Relaxed structures from a DFT study of the reaction O-H* + SiH3(NiPr2) → O-SiH3* + HNiPr2 (first ligand exchange) on α-cristobalite SiO2(101) with 4.9 single silanols per nm²

They can include metastable forms and reference structures, such as a clean host or a free molecule. Learned potentials proposed many of the starting structures, and made any amorphous part.

A slab (H18O64Si33), relaxed in r2SCAN+rVV10 with the first 40 atoms held:
115
Lattice="12.8567 0 0 -2.0524 12.6918 0 0 0 27.5" pbc="T T F"
H 7.08 2.814 6
H 3.353 5.987 6
H -0.375 9.16 6
H 8.755 12.333 6
H 1.73 0.184 6.474
H 10.859 3.357 6.474
H 7.132 6.53 6.474
H 3.405 9.703 6.474
O 5.86 1.102 7.332
O 2.133 4.275 7.332
O 11.262 7.448 7.332
O 7.535 10.621 7.332
Si 6.589 2.542 7.355
Si 2.862 5.715 7.355
Si -0.866 8.888 7.355
Si 8.264 12.061 7.355
Si 2.254 0.294 7.843
O 9.266 0.518 7.774
Si 11.383 3.467 7.843
O 5.539 3.691 7.774
Si 7.656 6.64 7.843
O 1.812 6.864 7.774
Si 3.929 9.813 7.843
O 10.942 10.037 7.774
O 0 2.816 7.898
O 9.129 5.989 7.898
O 5.402 9.162 7.898
O 1.675 12.335 7.898
Si 5.232 0.017 8.345
O 2.383 1.84 8.29
Si 1.505 3.19 8.345
O 11.512 5.013 8.29
Si 10.634 6.363 8.345
O 7.785 8.186 8.29
Si 6.907 9.536 8.345
O 4.058 11.358 8.29
O 7.806 2.577 8.414
O 4.078 5.75 8.414
O 0.351 8.923 8.414
O 9.48 12.096 8.414
Si 10.775 11.237 8.849
Si 9.107 1.719 8.852
O 10.408 2.676 8.864
Si 5.379 4.893 8.852
O 6.681 5.848 8.863
Si 1.65 8.065 8.854
O 2.952 9.021 8.863
O -0.774 12.188 8.866
O 5.245 0.633 9.84
O 1.529 3.822 9.829
O 10.664 7.008 9.822
O 6.935 10.183 9.82
O 10.533 10.657 10.335
O 8.926 1.145 10.35
O 5.196 4.327 10.354
O 1.462 7.495 10.355
O 9.228 5.326 11.228
O 5.48 8.516 11.225
Si 4.606 0.401 11.303
O 0.106 2.134 11.251
Si 0.871 3.56 11.275
Si 10 6.748 11.263
Si 6.268 9.932 11.261
O 1.746 11.688 11.298
O -0.155 4.759 11.619
O 8.971 7.942 11.606
O 5.252 11.136 11.606
O 3.609 1.624 11.651
Si 9.413 1.348 11.882
Si 5.69 4.544 11.882
Si 1.942 7.688 11.89
Si 11.053 10.831 11.856
O -0.336 10.18 11.999
O 10.884 0.728 12.116
O 7.159 3.923 12.119
O 3.421 7.088 12.121
O 9.539 2.914 12.26
O 5.809 6.109 12.261
O 2.044 9.249 12.298
O -1.655 12.389 12.258
O 5.772 0.407 12.425
Si 12.433 1.083 12.375
O 2.031 3.588 12.402
Si 8.706 4.291 12.368
O 11.163 6.767 12.388
Si 4.963 7.48 12.365
O 7.431 9.94 12.384
Si 1.176 10.608 12.361
Si 8.742 9.069 12.749
O 8.359 0.58 12.83
Si 3.375 2.77 12.773
O 4.642 3.77 12.841
Si -0.378 5.899 12.751
O 0.902 6.884 12.834
O 10.025 10.052 12.834
Si 5.056 12.248 12.773
O -0.206 1.746 13.847
O 8.923 4.979 13.83
O 5.168 8.18 13.825
O 1.266 11.264 13.826
H 0.686 1.679 14.211
O 3.04 2.121 14.227
H 9.818 4.916 14.189
O -0.734 5.204 14.181
H 6.067 8.149 14.18
O 8.385 8.354 14.168
O 4.845 11.532 14.21
H 8.766 7.486 14.338
H 4.939 10.574 14.253
H -0.293 4.378 14.399
H 3.706 1.575 14.657
Si 1.699 11.235 15.401
H 2.662 10.145 15.669
H 2.305 12.548 15.735
H 0.482 11.049 16.224

A slab (H18O64Si33), relaxed in r2SCAN+rVV10 with the first 40 atoms held:
115
Lattice="12.8567 0 0 -2.0524 12.6918 0 0 0 27.5" pbc="T T F"
H 7.08 2.814 6
H 3.353 5.987 6
H -0.375 9.16 6
H 8.755 12.333 6
H 1.73 0.184 6.474
H 10.859 3.357 6.474
H 7.132 6.53 6.474
H 3.405 9.703 6.474
O 5.86 1.102 7.332
O 2.133 4.275 7.332
O 11.262 7.448 7.332
O 7.535 10.621 7.332
Si 6.589 2.542 7.355
Si 2.862 5.715 7.355
Si -0.866 8.888 7.355
Si 8.264 12.061 7.355
Si 2.254 0.295 7.843
O 9.267 0.518 7.773
Si 11.383 3.467 7.843
O 5.539 3.691 7.773
Si 7.656 6.64 7.843
O 1.812 6.864 7.773
Si 3.929 9.813 7.843
O 10.941 10.037 7.773
O 0 2.816 7.898
O 9.129 5.989 7.898
O 5.402 9.162 7.898
O 1.675 12.335 7.898
Si 5.232 0.017 8.345
O 2.383 1.84 8.29
Si 1.505 3.19 8.345
O 11.512 5.013 8.29
Si 10.634 6.363 8.345
O 7.785 8.186 8.29
Si 6.907 9.536 8.345
O 4.058 11.358 8.29
O 7.806 2.577 8.414
O 4.078 5.75 8.414
O 0.351 8.923 8.414
O 9.481 12.096 8.414
Si 10.775 11.238 8.849
Si 9.107 1.72 8.852
O 10.408 2.676 8.863
Si 5.379 4.894 8.852
O 6.681 5.848 8.863
Si 1.65 8.065 8.854
O 2.952 9.02 8.864
O -0.774 12.187 8.866
O 5.246 0.629 9.842
O 1.532 3.82 9.829
O 10.671 7.01 9.82
O 6.93 10.181 9.821
O 10.529 10.664 10.338
O 8.925 1.15 10.351
O 5.197 4.327 10.354
O 1.456 7.492 10.353
O 0.113 2.117 11.241
O 9.229 5.321 11.212
O 5.475 8.513 11.226
Si 4.612 0.389 11.307
Si 0.872 3.548 11.271
Si 10.002 6.743 11.257
Si 6.265 9.928 11.265
O 1.753 11.673 11.291
O -0.16 4.741 11.614
O 8.971 7.935 11.598
O 5.253 11.133 11.616
O 3.609 1.609 11.655
Si 9.411 1.355 11.884
Si 5.689 4.544 11.883
Si 1.932 7.679 11.89
Si 11.041 10.827 11.862
O -0.347 10.177 12.004
O 10.881 0.733 12.117
O 7.159 3.929 12.123
O 3.412 7.082 12.116
O 9.539 2.92 12.266
O 5.8 6.108 12.266
O 2.028 9.239 12.301
O -1.664 12.382 12.28
O 5.773 0.393 12.43
Si 12.43 1.083 12.376
O 2.031 3.574 12.399
Si 8.708 4.298 12.363
O 11.163 6.755 12.384
Si 4.953 7.479 12.366
O 7.431 9.928 12.384
Si 1.17 10.603 12.357
Si -0.384 5.879 12.747
Si 8.738 9.053 12.749
O 8.356 0.591 12.832
Si 3.377 2.761 12.77
O 4.643 3.762 12.837
O 0.895 6.866 12.831
O 10.017 10.041 12.838
Si 5.064 12.245 12.786
O -0.21 1.77 13.839
O 8.929 5.006 13.816
O 5.141 8.181 13.825
O 1.288 11.27 13.815
H 0.674 1.688 14.219
O 3.044 2.116 14.228
H 9.828 4.955 14.168
O -0.743 5.173 14.17
H 6.042 8.187 14.177
O 8.39 8.322 14.161
O 4.915 11.541 14.233
H -0.366 4.303 14.34
H 8.706 7.419 14.281
H 4.816 10.584 14.256
H 3.735 1.635 14.691
Si 0.779 11.422 15.359
H -0.653 11.805 15.381
H 1.586 12.492 15.994
H 0.976 10.154 16.096
